Relaxed structures from a DFT study of Br on Ge's site in GeSi3 (P-4m2)

They can include metastable forms and reference structures, such as a clean host or a free molecule. Learned potentials proposed many of the starting structures, and made any amorphous part.

A periodic cell (BrGe23Si72, charge -1), relaxed in r2SCAN:
96
Lattice="7.7711 0 -10.9852 3.8855 11.6566 -5.4926 7.7711 3.8855 10.9852" pbc="T T T"
Si 9.716 7.757 -12.373
Si 13.579 11.641 -12.404
Si 9.704 11.66 -12.364
Ge 11.663 7.769 -10.98
Ge 11.655 11.661 -10.977
Si 7.779 5.837 -9.576
Si 11.656 5.827 -9.579
Si 7.774 9.702 -9.6
Si 11.657 9.714 -9.581
Si 15.569 13.594 -9.577
Si 7.756 2.154 -9.413
Si 9.705 9.725 -8.252
Si 9.74 1.961 -8.2
Si 5.834 5.823 -8.244
Si 9.718 5.83 -8.232
Si 13.609 9.716 -8.247
Si 6.084 11.664 -7.124
Si 5.84 3.904 -6.877
Si 9.743 3.902 -6.869
Si 5.841 7.766 -6.899
Si 9.706 7.789 -6.921
Si 13.587 7.778 -6.909
Si 9.741 11.66 -6.899
Si 13.607 11.663 -6.913
Ge 7.789 3.888 -5.479
Ge 11.685 3.894 -5.469
Ge 7.781 7.763 -5.495
Ge 11.636 7.765 -5.519
Ge 7.809 11.656 -5.503
Ge 11.682 11.661 -5.495
Ge 15.543 11.653 -5.499
Br 4.027 11.661 -5.265
Si 7.787 1.943 -4.071
Si 3.902 1.96 -4.101
Si 3.893 5.824 -4.085
Si 7.791 5.83 -4.074
Si 11.69 5.839 -4.077
Si 7.763 9.711 -4.101
Si 11.653 9.707 -4.115
Si 15.541 9.711 -4.095
Si 11.648 13.609 -4.103
Si 15.534 13.579 -4.073
Si 3.859 9.477 -3.91
Si 1.944 5.837 -2.751
Si 13.635 5.886 -2.768
Si 9.714 9.713 -2.762
Si 13.592 9.717 -2.76
Si 9.714 13.591 -2.753
Si 5.831 1.947 -2.744
Si 9.744 1.958 -2.741
Si 5.836 5.827 -2.744
Si 9.745 5.819 -2.741
Si 5.849 9.681 -2.715
Si 13.583 13.598 -2.747
Si 17.441 13.588 -2.699
Si 12.796 3.889 -1.974
Si 1.943 3.894 -1.409
Si 5.81 3.886 -1.403
Si 9.749 3.889 -1.382
Si 5.848 7.75 -1.378
Si 9.703 7.77 -1.419
Si 13.596 7.787 -1.404
Si 9.697 11.646 -1.416
Si 13.59 11.653 -1.416
Ge 3.876 3.886 0
Ge 7.759 3.886 -0.023
Ge 7.79 7.757 0.019
Ge 11.646 7.773 -0.012
Ge 15.536 7.799 -0.019
Ge 11.649 11.648 -0.016
Ge 15.537 11.646 -0.013
Ge 7.747 11.662 -0.026
Ge 11.647 3.888 0.081
Si 3.88 1.938 1.398
Si 7.77 5.809 1.405
Si 11.651 5.851 1.421
Si 7.769 9.722 1.382
Si 11.659 9.71 1.396
Si 11.667 13.59 1.383
Si 5.831 5.83 2.744
Si 9.711 9.711 2.73
Si 9.743 13.546 2.72
Si 13.609 13.566 2.707
Si 9.707 5.83 2.753
Si 13.562 5.844 2.791
Si 5.823 3.883 4.074
Si 9.711 3.885 4.086
Si 9.712 7.778 4.08
Si 9.713 11.641 4.083
Ge 7.765 3.886 5.484
Ge 11.64 3.89 5.503
Ge 7.766 7.778 5.474
Ge 11.661 7.782 5.482
Ge 11.655 11.627 5.465
Si 7.786 5.839 6.876
Si 9.732 5.868 8.195

A periodic cell (BrGe23Si72, atomic moments summing to 0.4 μB), relaxed in r2SCAN:
96
Lattice="7.7711 0 -10.9852 3.8855 11.6566 -5.4926 7.7711 3.8855 10.9852" pbc="T T T"
Si 9.714 7.759 -12.38
Si 13.589 11.645 -12.388
Si 9.706 11.655 -12.373
Ge 7.776 7.759 -10.985
Ge 11.659 7.769 -10.98
Ge 7.77 11.657 -10.966
Ge 11.653 11.654 -10.977
Si 7.777 5.826 -9.575
Si 11.659 5.825 -9.58
Si 7.772 9.702 -9.59
Si 11.657 9.71 -9.578
Si 15.537 13.584 -9.596
Si 7.774 2.189 -9.375
Si 9.758 1.967 -8.182
Si 5.832 5.821 -8.244
Si 9.72 5.823 -8.234
Si 9.708 9.719 -8.244
Si 13.605 9.717 -8.24
Si 13.607 13.597 -8.235
Si 6.112 11.662 -7.122
Si 5.834 3.895 -6.89
Si 9.744 3.905 -6.859
Si 5.839 7.764 -6.899
Si 9.706 7.778 -6.911
Si 13.595 7.774 -6.903
Si 9.755 11.653 -6.892
Si 13.62 11.656 -6.894
Ge 3.895 3.892 -5.495
Ge 7.78 3.882 -5.49
Ge 11.683 3.897 -5.466
Ge 7.776 7.765 -5.491
Ge 11.645 7.777 -5.513
Ge 15.558 11.649 -5.492
Ge 7.828 11.656 -5.493
Ge 11.69 11.656 -5.486
Br 4.244 11.657 -5.162
Si 7.772 1.941 -4.083
Si 3.895 1.954 -4.094
Si 3.89 5.826 -4.085
Si 7.777 5.822 -4.086
Si 11.659 5.852 -4.095
Si 7.769 9.709 -4.094
Si 11.662 9.707 -4.096
Si 15.542 9.703 -4.094
Si 11.657 13.599 -4.09
Si 15.53 13.593 -4.095
Si 3.88 9.436 -3.868
Si 13.596 5.855 -2.769
Si 9.717 9.709 -2.752
Si 5.829 1.937 -2.74
Si 5.834 5.833 -2.742
Si 9.723 5.827 -2.743
Si 5.868 9.674 -2.693
Si 13.602 9.713 -2.748
Si 9.715 13.596 -2.747
Si 13.596 13.598 -2.742
Si 17.435 13.591 -2.711
Si 13.411 3.885 -1.567
Si 1.947 3.895 -1.409
Si 5.82 3.885 -1.408
Si 9.703 3.883 -1.399
Si 5.855 7.745 -1.36
Si 9.718 7.768 -1.403
Si 13.597 7.773 -1.405
Si 9.705 11.649 -1.412
Si 13.605 11.653 -1.405
Ge 3.883 3.885 0
Ge 7.757 3.881 -0.003
Ge 11.643 3.881 0.003
Ge 7.798 7.752 0.029
Ge 11.659 7.771 0
Ge 15.542 7.792 -0.022
Ge 7.761 11.646 -0.012
Ge 11.654 11.651 -0.015
Si 3.886 1.941 1.402
Si 7.779 5.808 1.416
Si 11.647 5.825 1.395
Si 7.776 9.71 1.401
Si 11.66 9.716 1.398
Si 11.648 13.59 1.385
Si 9.72 9.708 2.743
Si 9.704 13.575 2.716
Si 13.596 13.562 2.71
Si 5.832 5.825 2.75
Si 9.719 5.82 2.756
Si 13.554 5.831 2.777
Si 5.833 3.882 4.09
Si 9.727 3.88 4.096
Si 9.721 7.769 4.089
Si 9.715 11.653 4.079
Ge 7.778 3.883 5.489
Ge 7.771 7.769 5.479
Ge 11.659 11.629 5.465
Si 7.767 5.831 6.882
Si 9.718 5.87 8.2
Si 9.715 9.721 8.232

A periodic cell (BrGe11Si36, charge -1), relaxed in r2SCAN:
48
Lattice="-3.8855 -7.7711 -5.4926 3.8855 -7.7711 5.4926 -7.7711 3.8855 5.4926" pbc="T T T"
Br -3.907 -7.706 -4.341
Si -5.889 -5.772 -2.658
Si -1.876 -9.799 -2.636
Si -1.864 -5.759 -2.628
Si -5.829 -7.794 -1.453
Si -1.873 -11.747 -1.382
Si -1.917 -7.779 -1.41
Si -1.982 -3.841 -1.361
Si -6.035 -3.861 -1.341
Ge -8.136 -3.886 -0.06
Ge -3.887 -7.791 -0.029
Ge -3.977 -3.895 -0.003
Si -7.842 -5.839 1.337
Si -7.852 -1.956 1.335
Si 0.037 -9.778 1.366
Si -3.861 -9.748 1.356
Si -3.878 -5.845 1.372
Si 0.037 -5.813 1.359
Si -3.856 -1.951 1.364
Si 0.022 -2.218 1.655
Si 0.017 -12.807 1.971
Si -5.866 -9.739 2.603
Si -5.859 -1.956 2.648
Si -1.912 -9.774 2.711
Si -1.904 -5.861 2.712
Si -5.853 -5.836 2.659
Si -1.995 -2.053 2.822
Si -6.285 -11.694 3.877
Si -5.787 -7.814 3.949
Si 2.461 -7.805 3.879
Si -1.772 -7.822 4.021
Si -5.844 -3.898 4.008
Si -5.879 -0.005 3.991
Si -1.942 -3.977 4.119
Ge -3.809 -7.838 5.347
Ge -7.666 -7.822 5.42
Ge 0.327 -7.812 5.384
Ge -3.925 0.015 5.387
Ge -7.742 -3.885 5.499
Ge -3.925 -3.942 5.45
Ge 0.045 -3.932 5.481
Ge -7.773 0.035 5.476
Si -3.898 -1.925 6.746
Si -3.898 -5.933 6.761
Si 0.061 -5.882 6.838
Si -1.966 -5.876 8.099
Si -5.769 -5.888 8.162
Si -5.759 -1.958 8.165

A periodic cell (BrGe11Si36, atomic moments summing to 0.4 μB), relaxed in r2SCAN:
48
Lattice="-3.8855 -7.7711 -5.4926 3.8855 -7.7711 5.4926 -7.7711 3.8855 5.4926" pbc="T T T"
Si -1.884 -9.75 -2.656
Si -5.832 -5.829 -2.66
Si -1.921 -11.704 -1.351
Si -5.791 -7.79 -1.361
Si -1.891 -7.781 -1.365
Si -5.8 -3.898 -1.331
Si -1.911 -3.893 -1.329
Ge -7.744 -7.793 0.033
Ge -3.83 -7.779 0.027
Ge -3.856 -11.68 0.059
Ge -7.749 -3.898 0.065
Ge -3.846 -3.907 0.065
Br -0.217 -0.104 0.256
Si 0.013 -9.756 1.418
Si -3.84 -9.717 1.422
Si -7.754 -5.859 1.437
Si -3.853 -5.85 1.443
Si 0.018 -5.857 1.43
Si -3.859 -1.967 1.444
Si -7.749 -1.941 1.437
Si 0.035 -13.352 1.648
Si 0.009 -2.234 1.643
Si -5.785 -9.692 2.733
Si -1.912 -9.748 2.791
Si -5.805 -5.841 2.781
Si -1.912 -5.849 2.794
Si -5.804 -1.957 2.786
Si -1.964 -1.989 2.849
Si -9.637 -1.938 2.838
Si -5.557 -11.661 3.897
Si 1.705 -7.829 3.888
Si -5.805 -7.789 4.108
Si -1.923 -7.8 4.107
Si -5.8 -3.901 4.12
Si -5.792 -0.011 4.112
Si -1.928 -3.929 4.166
Ge -7.744 -7.807 5.503
Ge -3.868 -7.796 5.511
Ge 0.011 -7.807 5.529
Ge -7.723 -3.912 5.547
Ge -7.729 -0.026 5.512
Ge -3.875 -3.917 5.552
Si -3.86 -5.873 6.915
Si 0.039 -5.864 6.922
Si -3.86 -1.958 6.92
Si -5.807 -5.916 8.222
Si -1.904 -5.873 8.234
Si -5.806 -1.946 8.244

A periodic cell (BrGe11Si36, atomic moments summing to 0.4 μB), relaxed in r2SCAN:
48
Lattice="-3.8855 -7.7711 -5.4926 3.8855 -7.7711 5.4926 -7.7711 3.8855 5.4926" pbc="T T T"
Si -1.899 -9.755 -2.664
Si -5.855 -5.856 -2.675
Si -1.897 -11.707 -1.37
Si -5.811 -7.807 -1.376
Si -1.885 -7.788 -1.379
Si -5.82 -3.917 -1.367
Si -1.915 -3.894 -1.331
Ge -3.849 -11.682 0.013
Ge -7.751 -7.789 0.024
Ge -3.838 -7.768 -0.005
Ge -3.87 -3.911 0.044
Ge 0.025 -3.83 0.047
Ge -7.754 -3.9 0.069
Si -3.812 -9.716 1.372
Si 0.029 -9.735 1.392
Si -7.769 -5.865 1.438
Si -3.866 -5.851 1.429
Si 0.013 -5.807 1.386
Si -3.865 -1.98 1.443
Si -7.756 -1.941 1.428
Si 0.011 -2.101 1.629
Si 0.024 -13.212 1.766
Si -5.758 -9.69 2.68
Si -1.897 -9.764 2.758
Si -5.812 -5.852 2.766
Si -1.91 -5.847 2.76
Si -5.814 -1.961 2.775
Si -1.956 -1.996 2.828
Si -9.634 -1.935 2.84
Si -5.555 -11.677 3.864
Si 1.777 -7.815 3.879
Si -5.792 -7.806 4.087
Si -1.89 -7.809 4.078
Si -5.801 -3.91 4.103
Si -1.934 -3.935 4.135
Si -5.815 -0.019 4.121
Br -7.699 -11.452 5.113
Ge -7.728 -7.784 5.5
Ge -3.843 -7.806 5.484
Ge 0.058 -7.82 5.523
Ge -7.726 -3.882 5.528
Ge -3.87 -3.929 5.528
Si -3.864 -5.883 6.892
Si 0.044 -5.859 6.885
Si -3.857 -1.967 6.892
Si -5.802 -5.929 8.219
Si -1.904 -5.907 8.203
Si -5.814 -1.929 8.199

A periodic cell (BrGe11Si36, charge +1), relaxed in r2SCAN:
48
Lattice="-3.8855 -7.7711 -5.4926 3.8855 -7.7711 5.4926 -7.7711 3.8855 5.4926" pbc="T T T"
Si -5.864 -5.822 -2.695
Si -1.938 -11.659 -1.365
Si -5.821 -7.769 -1.382
Si -1.92 -7.757 -1.392
Si -5.82 -3.881 -1.368
Si -1.943 -3.883 -1.37
Ge -3.887 -11.643 0.021
Ge -3.862 -7.752 -0.006
Ge -3.871 -3.896 0.034
Ge -7.75 -3.891 0.055
Si -3.859 -9.685 1.396
Si 0.004 -9.703 1.421
Si -7.768 -5.854 1.417
Si -3.873 -5.834 1.419
Si 0.004 -5.82 1.407
Si -3.886 -1.96 1.416
Si -7.767 -1.925 1.41
Si -0.011 -13.327 1.617
Si -0.015 -2.199 1.614
Si -5.806 -9.675 2.71
Si -1.935 -9.721 2.768
Si -9.678 -5.826 2.795
Si -5.821 -5.835 2.75
Si -1.928 -5.819 2.759
Si -5.826 -1.959 2.757
Si -9.671 -1.929 2.79
Si -1.988 -1.946 2.8
Si -5.536 -11.668 3.861
Si 1.778 -7.775 3.939
Si -5.807 -7.771 4.092
Si -1.925 -7.769 4.085
Si -5.817 -3.9 4.092
Si -1.944 -3.894 4.116
Si -5.815 -0.02 4.092
Ge -3.866 -7.777 5.488
Ge 0.016 -7.784 5.528
Ge -7.751 -7.745 5.488
Ge -7.744 -3.876 5.507
Ge -3.886 -3.9 5.512
Ge -7.758 0.001 5.481
Ge -3.882 -0.008 5.501
Si -3.877 -5.853 6.885
Si 0.017 -5.823 6.888
Si -3.872 -1.949 6.89
Si -5.799 -5.875 8.224
Si -1.93 -5.886 8.204
Si -5.809 -1.9 8.223
Br -3.865 -3.866 10.871

A periodic cell (BrGe11Si36, charge +3), relaxed in HSE06:
48
Lattice="-3.8855 -7.7711 -5.4926 3.8855 -7.7711 5.4926 -7.7711 3.8855 5.4926" pbc="T T T"
Si -5.875 -5.844 -2.712
Si -1.965 -11.663 -1.39
Si -5.821 -7.773 -1.373
Si -1.954 -7.776 -1.371
Si -5.815 -3.868 -1.411
Si -1.979 -3.884 -1.395
Ge -3.895 -11.646 0.001
Ge -3.889 -7.765 0.022
Ge -7.742 -3.895 0.048
Ge -3.901 -3.902 0.018
Si -3.87 -9.718 1.391
Si -0.014 -9.695 1.402
Si -7.756 -5.856 1.397
Si -3.888 -5.833 1.409
Si -0.019 -5.845 1.4
Si -3.904 -1.963 1.395
Si -7.752 -1.923 1.384
Si 0.003 -13.351 1.577
Si -0.008 -2.19 1.577
Si -5.84 -9.665 2.709
Si -1.946 -9.709 2.747
Si -5.826 -5.822 2.747
Si -1.947 -5.822 2.743
Si -5.835 -1.949 2.748
Si -9.661 -5.814 2.778
Si -9.654 -1.967 2.775
Si -2 -1.922 2.774
Si -5.585 -11.654 3.911
Si 1.701 -7.772 3.915
Si -5.797 -7.759 4.081
Si -1.946 -7.765 4.067
Si -5.831 -3.887 4.076
Si -1.931 -3.897 4.084
Si -5.81 -0.014 4.085
Ge -7.754 -7.731 5.445
Ge -7.771 -0.038 5.444
Ge -3.873 -7.766 5.489
Ge -0.038 -7.778 5.537
Ge -7.758 -3.885 5.481
Ge -3.891 -3.881 5.463
Ge -3.888 -0.004 5.495
Si -3.878 -5.814 6.851
Si 0.008 -5.809 6.871
Si -3.884 -1.959 6.856
Si -5.81 -5.876 8.199
Si -1.953 -5.877 8.202
Si -5.816 -1.896 8.198
Br -3.883 -3.892 10.951

A periodic cell (BrGe11Si36, charge +2, net moment 1 μB), relaxed in HSE06:
48
Lattice="-3.8855 -7.7711 -5.4926 3.8855 -7.7711 5.4926 -7.7711 3.8855 5.4926" pbc="T T T"
Si -5.876 -5.821 -2.703
Si -1.952 -11.663 -1.387
Si -5.822 -7.765 -1.386
Si -1.939 -7.764 -1.385
Si -5.833 -3.864 -1.391
Si -1.965 -3.876 -1.38
Ge -3.889 -11.645 0.002
Ge -3.879 -7.757 0.004
Ge -7.765 -3.881 0.047
Ge -3.898 -3.891 0.019
Si -3.861 -9.703 1.382
Si -0.004 -9.704 1.392
Si -7.767 -5.847 1.396
Si -3.887 -5.828 1.404
Si -0.009 -5.834 1.396
Si -3.899 -1.955 1.399
Si -7.768 -1.915 1.394
Si -0.007 -13.299 1.617
Si -0.01 -2.209 1.592
Si -5.823 -9.665 2.696
Si -1.936 -9.713 2.745
Si -5.828 -5.823 2.742
Si -1.942 -5.817 2.742
Si -5.836 -1.944 2.746
Si -9.67 -5.819 2.782
Si -9.666 -1.938 2.786
Si -1.995 -1.931 2.781
Si -5.597 -11.661 3.887
Si 1.754 -7.78 3.912
Si -5.804 -7.763 4.077
Si -1.928 -7.765 4.065
Si -5.827 -3.886 4.077
Si -1.937 -3.893 4.094
Si -5.814 -0.009 4.083
Ge -3.868 -7.771 5.475
Ge -0.003 -7.779 5.519
Ge -7.756 -7.743 5.452
Ge -7.752 -3.88 5.49
Ge -3.89 -3.886 5.476
Ge -7.767 -0.022 5.456
Ge -3.886 -0.001 5.492
Si -3.88 -5.829 6.852
Si 0.015 -5.817 6.868
Si -3.88 -1.951 6.86
Si -5.813 -5.883 8.193
Si -1.942 -5.88 8.187
Si -5.815 -1.898 8.199
Br -3.879 -3.925 10.839

A periodic cell (BrGe11Si36, charge +1), relaxed in HSE06:
48
Lattice="-3.8855 -7.7711 -5.4926 3.8855 -7.7711 5.4926 -7.7711 3.8855 5.4926" pbc="T T T"
Si -1.913 -9.73 -2.705
Si -5.877 -5.833 -2.705
Si -1.946 -11.681 -1.385
Si -5.832 -7.781 -1.396
Si -1.925 -7.774 -1.4
Si -5.838 -3.888 -1.386
Si -1.96 -3.891 -1.373
Ge -3.871 -7.768 -0.016
Ge -7.772 -3.893 0.037
Ge -3.895 -3.905 0.02
Si -3.862 -9.708 1.373
Si -0.003 -9.738 1.384
Si -7.782 -5.859 1.397
Si -3.889 -5.845 1.4
Si -0.007 -5.838 1.385
Si -3.901 -1.968 1.399
Si -7.779 -1.929 1.394
Si -0.015 -13.334 1.616
Si -0.023 -2.222 1.611
Si -5.816 -9.676 2.681
Si -1.936 -9.736 2.742
Si -5.834 -5.839 2.738
Si -1.94 -5.829 2.739
Si -5.841 -1.957 2.744
Si -2.002 -1.958 2.788
Si -9.675 -1.94 2.788
Si -5.575 -11.671 3.846
Si 1.759 -7.793 3.899
Si -5.817 -7.782 4.072
Si -1.926 -7.785 4.06
Si -5.825 -3.901 4.076
Si -1.951 -3.906 4.1
Si -5.826 -0.018 4.081
Ge -7.763 -7.785 5.462
Ge -3.872 -7.787 5.465
Ge 0.01 -7.796 5.507
Ge -7.747 -3.899 5.498
Ge -3.894 -3.909 5.492
Ge -0.005 -3.89 5.493
Ge -7.771 -0.011 5.469
Ge -3.892 -0.015 5.489
Si -3.889 -5.859 6.861
Si 0.012 -5.837 6.867
Si -3.886 -1.96 6.864
Si -5.82 -5.902 8.196
Si -1.94 -5.894 8.18
Si -5.822 -1.913 8.197
Br -3.874 -3.905 10.812

A periodic cell (BrGe11Si36, net moment 1 μB), relaxed in HSE06:
48
Lattice="-3.8855 -7.7711 -5.4926 3.8855 -7.7711 5.4926 -7.7711 3.8855 5.4926" pbc="T T T"
Si -1.92 -9.742 -2.703
Si -5.891 -5.829 -2.723
Si -1.992 -11.696 -1.41
Si -5.839 -7.767 -1.396
Si -1.939 -7.765 -1.422
Si -5.819 -3.884 -1.407
Si -1.973 -3.853 -1.393
Ge -0.045 -11.692 -0.055
Ge -3.873 -7.765 -0.015
Ge -7.742 -3.876 -0.002
Ge -3.893 -3.893 0.014
Ge -0.028 -3.853 -0.04
Br -11.307 -3.863 0.284
Si -0.03 -9.754 1.343
Si -0.03 -5.8 1.348
Si -3.891 -9.699 1.389
Si -7.801 -5.837 1.374
Si -3.902 -5.834 1.393
Si -7.797 -1.917 1.371
Si -3.917 -1.95 1.383
Si -0.013 -13.368 1.591
Si -0.029 -2.187 1.609
Si -5.852 -9.668 2.683
Si -1.944 -9.721 2.733
Si -5.857 -5.821 2.724
Si -1.951 -5.817 2.728
Si 1.898 -5.809 2.683
Si -5.858 -1.943 2.73
Si -9.678 -1.909 2.791
Si -2.017 -1.942 2.779
Si -5.56 -11.646 3.835
Si 1.712 -7.789 3.862
Si -5.861 -7.765 4.062
Si -1.942 -7.771 4.057
Si -5.844 -3.886 4.065
Si -1.974 -3.89 4.087
Si -5.852 0.001 4.065
Ge -3.904 -7.771 5.441
Ge -0.006 -7.78 5.484
Ge -7.771 -3.889 5.488
Ge -3.913 -3.898 5.486
Ge -0.036 -3.874 5.497
Ge -3.912 -0.006 5.476
Si -3.925 -5.851 6.851
Si -0.025 -5.829 6.866
Si -3.922 -1.949 6.86
Si -5.869 -5.873 8.169
Si -1.973 -5.862 8.182

A periodic cell (BrGe11Si36, charge -1), relaxed in HSE06:
48
Lattice="-3.8855 -7.7711 -5.4926 3.8855 -7.7711 5.4926 -7.7711 3.8855 5.4926" pbc="T T T"
Br -3.741 -7.755 -5.233
Si -1.92 -9.74 -2.71
Si -5.858 -5.815 -2.701
Si -1.909 -5.807 -2.699
Si -1.984 -11.679 -1.413
Si -5.804 -7.764 -1.389
Si -1.911 -7.769 -1.415
Si -5.826 -3.877 -1.385
Si -1.967 -3.867 -1.393
Ge -0.047 -11.68 -0.052
Ge -3.897 -11.652 0.027
Ge -3.839 -7.762 0.004
Ge -7.767 -3.875 0.006
Ge -3.883 -3.886 0.027
Si -3.856 -9.701 1.411
Si 0.017 -9.748 1.383
Si -7.785 -5.837 1.385
Si -3.861 -5.828 1.413
Si 0.012 -5.814 1.381
Si -7.796 -1.916 1.382
Si -3.898 -1.948 1.413
Si -0.007 -13.39 1.551
Si -0.028 -2.175 1.571
Si -5.827 -9.661 2.682
Si -5.832 -5.826 2.731
Si -5.85 -1.944 2.736
Si -1.905 -9.718 2.758
Si -1.907 -5.833 2.762
Si -1.993 -1.953 2.801
Si 1.045 -7.776 3.399
Si -5.577 -11.642 3.83
Si -5.857 -7.767 4.075
Si -1.892 -7.778 4.093
Si -5.844 -3.885 4.063
Si -1.956 -3.896 4.113
Si -5.837 0.006 4.061
Ge -3.893 -7.777 5.438
Ge -7.791 0.015 5.448
Ge 0.026 -7.78 5.538
Ge -7.748 -3.894 5.514
Ge -3.91 -3.902 5.493
Ge -3.888 -0.001 5.469
Si -3.907 -5.862 6.853
Si 0.004 -5.828 6.902
Si -3.896 -1.94 6.855
Si -5.823 -5.892 8.187
Si -1.954 -5.854 8.181
Si -5.825 -1.88 8.177

A periodic cell (BrGe11Si36, charge -1, net moment 2 μB), relaxed in HSE06:
48
Lattice="-3.8855 -7.7711 -5.4926 3.8855 -7.7711 5.4926 -7.7711 3.8855 5.4926" pbc="T T T"
Br -3.947 -7.772 -4.659
Si -5.886 -5.768 -2.681
Si -1.946 -11.721 -1.398
Si -5.801 -7.766 -1.427
Si -1.919 -7.756 -1.445
Si -5.902 -3.849 -1.351
Si -1.955 -3.831 -1.375
Ge -3.846 -7.762 -0.035
Ge -7.911 -3.86 -0.05
Ge -3.906 -3.884 0.007
Si -0.002 -9.758 1.325
Si -7.795 -5.822 1.342
Si 0.002 -5.793 1.332
Si -7.787 -1.92 1.349
Si -3.86 -9.689 1.365
Si -3.877 -5.833 1.384
Si -3.877 -1.936 1.37
Si 0.011 -13.237 1.68
Si 0.001 -2.264 1.661
Si -5.799 -9.72 2.668
Si -1.921 -9.731 2.722
Si -5.846 -5.823 2.701
Si -1.919 -5.824 2.722
Si -5.836 -1.935 2.707
Si -9.649 -5.883 2.811
Si -2.005 -1.999 2.815
Si -9.633 -1.865 2.809
Si -5.915 -11.646 3.942
Si 1.915 -7.804 3.878
Si -5.808 -7.789 4.011
Si -1.883 -7.782 4.042
Si -5.807 0.028 4.021
Si -5.828 -3.884 4.055
Si -1.974 -3.929 4.126
Ge -7.749 -7.802 5.416
Ge -3.86 -7.774 5.415
Ge 0.099 -7.783 5.423
Ge -7.753 0.033 5.43
Ge -7.762 -3.882 5.483
Ge -3.915 -3.911 5.512
Ge 0 -3.889 5.499
Ge -3.877 -0.005 5.452
Si 0.026 -5.858 6.844
Si -3.881 -5.878 6.855
Si -3.881 -1.935 6.858
Si -5.838 -5.881 8.154
Si -1.912 -5.812 8.167
Si -5.838 -1.94 8.173

A periodic cell (BrGe11Si36, charge +3), relaxed in DD-RSH-CAM:
48
Lattice="-3.8855 -7.7711 -5.4926 3.8855 -7.7711 5.4926 -7.7711 3.8855 5.4926" pbc="T T T"
Si -5.875 -5.846 -2.714
Si -1.965 -11.66 -1.396
Si -5.821 -7.773 -1.377
Si -1.953 -7.776 -1.374
Si -5.817 -3.869 -1.418
Si -1.982 -3.887 -1.403
Ge -3.896 -11.645 0.002
Ge -3.889 -7.766 0.023
Ge -7.745 -3.895 0.049
Ge -3.904 -3.904 0.017
Si -3.871 -9.719 1.399
Si -0.013 -9.697 1.409
Si -7.757 -5.857 1.402
Si -3.888 -5.833 1.414
Si -0.017 -5.842 1.407
Si -3.905 -1.965 1.4
Si -7.752 -1.923 1.389
Si 0.002 -13.361 1.577
Si -0.009 -2.18 1.577
Si -5.843 -9.666 2.712
Si -1.946 -9.709 2.748
Si -5.826 -5.823 2.746
Si -1.947 -5.821 2.743
Si -5.836 -1.948 2.749
Si -9.662 -5.811 2.776
Si -9.655 -1.971 2.772
Si -2 -1.919 2.771
Si -5.592 -11.654 3.91
Si 1.71 -7.772 3.914
Si -5.796 -7.759 4.076
Si -1.94 -7.764 4.062
Si -5.832 -3.887 4.07
Si -1.929 -3.894 4.076
Si -5.811 -0.013 4.081
Ge -7.753 -7.735 5.444
Ge -7.774 -0.033 5.444
Ge -3.87 -7.766 5.489
Ge -0.032 -7.778 5.541
Ge -7.757 -3.885 5.484
Ge -3.89 -3.881 5.459
Ge -3.889 -0.005 5.496
Si -3.877 -5.812 6.855
Si 0.006 -5.807 6.878
Si -3.885 -1.96 6.861
Si -5.807 -5.875 8.2
Si -1.955 -5.876 8.205
Si -5.815 -1.896 8.2
Br -3.882 -3.892 10.947

A periodic cell (BrGe11Si36, charge +2, net moment 1 μB), relaxed in DD-RSH-CAM:
48
Lattice="-3.8855 -7.7711 -5.4926 3.8855 -7.7711 5.4926 -7.7711 3.8855 5.4926" pbc="T T T"
Si -5.879 -5.824 -2.705
Si -1.957 -11.656 -1.39
Si -5.822 -7.762 -1.381
Si -1.928 -7.763 -1.385
Si -5.838 -3.865 -1.392
Si -1.971 -3.876 -1.385
Ge -3.892 -11.64 0.005
Ge -3.872 -7.76 0.001
Ge -3.902 -3.895 0.02
Ge -7.77 -3.885 0.051
Si -3.863 -9.702 1.389
Si -0.006 -9.719 1.399
Si -7.768 -5.852 1.402
Si -3.884 -5.832 1.405
Si -0.008 -5.835 1.399
Si -3.905 -1.96 1.402
Si -7.764 -1.914 1.396
Si -0.011 -13.315 1.614
Si -0.02 -2.193 1.591
Si -5.827 -9.662 2.695
Si -1.938 -9.713 2.75
Si -5.826 -5.822 2.739
Si -1.941 -5.813 2.742
Si -5.838 -1.944 2.75
Si -9.676 -5.814 2.78
Si -9.666 -1.942 2.781
Si -2.002 -1.922 2.781
Si -5.592 -11.657 3.879
Si 1.759 -7.777 3.911
Si -5.8 -7.76 4.072
Si -1.918 -7.761 4.062
Si -5.822 -3.888 4.073
Si -1.934 -3.887 4.087
Si -5.819 -0.008 4.083
Ge -7.755 -7.756 5.447
Ge -3.861 -7.773 5.471
Ge 0.006 -7.78 5.525
Ge -7.742 -3.889 5.495
Ge -3.886 -3.885 5.474
Ge -7.773 -0.017 5.458
Ge -3.889 -0.001 5.492
Si -3.879 -5.832 6.85
Si 0.01 -5.813 6.873
Si -3.884 -1.95 6.861
Si -5.811 -5.881 8.192
Si -1.945 -5.879 8.19
Si -5.815 -1.893 8.201
Br -3.873 -3.925 10.837
